Relaxed structures from a DFT study of As on C's site next to O on C's site in C (Fd-3m)

They can include metastable forms and reference structures, such as a clean host or a free molecule. Learned potentials proposed many of the starting structures, and made any amorphous part.

A periodic cell (AsC254O, charge +1), relaxed in r2SCAN:
256
Lattice="-7.1195 7.1195 7.1195 7.1195 -7.1195 7.1195 7.1195 7.1195 -7.1195" pbc="T T T"
C 5.336 7.116 -5.334
C 7.946 6.012 -4.404
C 4.447 6.225 -4.447
C 6.197 8.022 -4.41
C 5.335 5.326 -3.562
C 8.887 5.26 -3.522
C 5.318 8.902 -3.53
C 4.448 4.448 -2.67
C 6.239 6.215 -2.676
C 4.441 8.007 -2.661
C 8.004 4.404 -2.643
C 7.117 1.772 -1.772
C 10.684 1.772 -1.771
C 8.899 3.536 -1.765
C 5.346 3.561 -1.782
C 7.124 5.329 -1.776
C 3.563 5.351 -1.788
C 5.347 7.12 -1.785
C 3.555 8.889 -1.779
C 6.225 0.888 -0.881
C 9.791 0.888 -0.882
C 4.463 2.683 -0.894
C 8.009 2.658 -0.879
C 9.787 4.447 -0.893
C 2.679 4.477 -0.9
C 6.234 4.45 -0.888
C 4.459 6.234 -0.895
C 2.667 8.003 -0.892
C 4.452 9.774 -0.891
C 2.673 11.511 -0.926
C 1.929 1.92 -0.105
C 1.786 12.355 -0.057
C 3.542 -0.004 0.025
C 7.116 0.002 0.008
C 10.681 -0.002 0.007
C 5.337 1.785 0.003
C 8.899 1.775 0.008
C 0.005 3.576 0.006
C 3.599 3.621 -0.012
C 7.122 3.558 0.002
C 1.781 5.355 -0.005
C 5.355 5.356 -0.001
C 3.564 7.12 -0.003
C 1.776 8.883 -0.004
C 5.346 8.891 -0.001
C 3.566 10.646 -0.008
C 6.224 -0.89 0.893
C 9.788 -0.889 0.896
C 4.44 0.904 0.908
C 8.007 0.889 0.895
C 11.57 0.889 0.896
C 6.232 2.676 0.894
C 9.789 2.67 0.891
C 2.74 2.769 0.865
C 0.89 4.474 0.891
C 4.475 4.484 0.887
C 8.012 4.451 0.889
C 2.673 6.238 0.889
C 6.241 6.238 0.889
C 0.885 8.002 0.887
C 4.456 8.004 0.89
C 2.672 9.764 0.887
C 0.875 11.502 0.877
As 1.114 0.913 1.115
O 1.74 -0.621 1.741
C 7.115 -1.78 1.782
C 5.329 0.004 1.779
C 8.897 -0.001 1.781
C 7.117 1.78 1.78
C 10.678 1.78 1.782
C 3.593 1.873 1.785
C 1.782 3.608 1.783
C 5.36 3.589 1.781
C 8.899 3.559 1.779
C 7.128 5.346 1.78
C -0.007 5.355 1.782
C 3.568 5.358 1.781
C 1.779 7.12 1.781
C 5.347 7.121 1.781
C -0.006 8.883 1.778
C 3.565 8.886 1.782
C 1.777 10.638 1.779
C -0.059 12.355 1.787
C -0.106 1.92 1.931
C 4.423 -0.885 2.647
C 9.786 -2.67 2.669
C 8.005 -0.889 2.667
C 6.223 0.892 2.669
C 9.787 0.887 2.667
C 2.664 1.119 2.666
C 4.479 2.719 2.671
C 8.008 2.666 2.666
C 11.561 2.674 2.675
C 0.864 2.769 2.742
C 9.787 4.449 2.669
C -0.902 4.477 2.681
C 2.676 4.477 2.677
C 6.242 4.462 2.669
C 0.887 6.238 2.674
C 4.456 6.237 2.673
C -0.893 8.003 2.669
C 2.672 8.003 2.673
C 0.885 9.764 2.673
C 4.457 9.773 2.674
C -0.928 11.511 2.674
C 2.674 11.516 2.675
C 0.023 -0.004 3.544
C 3.498 0.032 3.5
C 7.119 -3.558 3.561
C 5.324 -1.777 3.554
C 8.897 -1.775 3.554
C 7.112 -0.001 3.555
C 10.677 -0.001 3.559
C 5.336 1.791 3.553
C 8.897 1.771 3.552
C 1.783 1.873 3.595
C -0.013 3.621 3.6
C 3.567 3.59 3.569
C 7.121 3.556 3.553
C 10.674 3.558 3.56
C 5.346 5.347 3.562
C 8.899 5.335 3.558
C -1.789 5.351 3.565
C 1.779 5.358 3.57
C -0.005 7.121 3.566
C 3.564 7.121 3.566
C -1.78 8.889 3.557
C 1.78 8.886 3.566
C -0.009 10.646 3.568
C 3.565 10.654 3.566
C 4.445 -2.673 4.447
C 8.008 -2.658 4.44
C 2.645 -0.885 4.425
C 6.217 -0.888 4.441
C 9.788 -0.886 4.444
C 0.906 0.904 4.442
C 4.425 0.901 4.426
C 8.004 0.885 4.443
C 6.227 2.668 4.447
C 9.786 2.653 4.439
C -2.671 4.448 4.45
C 8.01 4.433 4.439
C -4.449 6.225 4.449
C -2.662 8.007 4.442
C 6.234 -4.451 4.456
C -0.895 2.683 4.465
C 2.669 2.719 4.481
C 0.885 4.484 4.477
C 4.454 4.463 4.456
C -0.897 6.234 4.46
C 2.672 6.237 4.458
C 6.236 6.227 4.451
C 0.888 8.004 4.457
C 4.455 8.006 4.457
C -0.893 9.774 4.454
C 2.672 9.773 4.459
C 7.133 -5.342 5.349
C 5.341 -3.561 5.343
C 8.904 -3.532 5.322
C 3.552 -1.777 5.325
C 7.113 -1.775 5.334
C 1.777 0.004 5.331
C 5.321 0.001 5.323
C 8.896 -0.001 5.334
C 0.001 1.785 5.339
C 3.551 1.791 5.338
C 7.113 1.77 5.331
C 8.897 3.527 5.318
C -1.784 3.561 5.348
C 5.336 3.556 5.338
C -3.564 5.326 5.336
C 3.561 5.347 5.348
C 7.122 5.316 5.327
C -5.336 7.116 5.337
C -1.786 7.12 5.349
C 1.78 7.121 5.349
C 5.344 7.116 5.345
C -3.532 8.902 5.319
C 1.779 3.589 5.362
C -0.003 5.356 5.357
C 6.24 -6.24 6.242
C 4.455 -4.451 6.235
C 8.025 -4.413 6.211
C 6.227 -2.665 6.229
C 0.892 -0.89 6.226
C 4.44 -0.888 6.218
C 8.004 -0.885 6.224
C -0.883 0.888 6.226
C 2.667 0.892 6.224
C 6.217 0.886 6.219
C 8.004 2.646 6.219
C 0.892 2.676 6.233
C 4.445 2.668 6.229
C 6.226 4.433 6.228
C -0.89 4.45 6.236
C 2.667 4.462 6.244
C -2.677 6.215 6.241
C 0.887 6.238 6.242
C 4.45 6.227 6.237
C 8.016 6.186 6.212
C -4.412 8.022 6.199
C 5.347 -5.342 7.134
C 3.56 -3.558 7.12
C 1.78 -1.78 7.116
C 5.333 -1.775 7.115
C 0.007 0.002 7.117
C 3.553 -0.001 7.114
C 7.111 -0.001 7.112
C 1.778 1.78 7.119
C 5.33 1.77 7.114
C 7.108 3.524 7.11
C 0.001 3.558 7.124
C 3.552 3.556 7.122
C -1.777 5.329 7.126
C 1.778 5.346 7.13
C 5.325 5.316 7.124
C 7.094 7.026 7.096
C -4.406 6.012 7.948
C 6.21 -4.413 8.026
C 4.438 -2.658 8.01
C 2.666 -0.889 8.007
C 6.222 -0.885 8.006
C 0.894 0.889 8.009
C 4.441 0.885 8.005
C 6.217 2.646 8.006
C -0.881 2.658 8.011
C 2.664 2.666 8.01
C -2.644 4.404 8.006
C 4.437 4.433 8.012
C 0.888 4.451 8.013
C 6.21 6.186 8.018
C 5.32 -3.532 8.906
C 3.552 -1.775 8.898
C 1.78 -0.001 8.899
C 5.333 -0.001 8.897
C 0.006 1.775 8.901
C 3.551 1.771 8.898
C -1.766 3.536 8.9
C 5.316 3.527 8.899
C 1.777 3.559 8.901
C -3.524 5.26 8.889
C 3.556 5.335 8.901
C 0.895 -0.889 9.789
C 4.442 -0.886 9.79
C -0.883 0.888 9.793
C 2.666 0.887 9.789
C 0.889 2.67 9.79
C 4.437 2.653 9.788
C -0.895 4.447 9.788
C 0.005 -0.002 10.682
C 3.557 -0.001 10.678
C -1.772 1.772 10.686
C 1.781 1.78 10.679
C 3.558 3.558 10.676
C 0.894 0.889 11.572
C 2.673 2.674 11.563
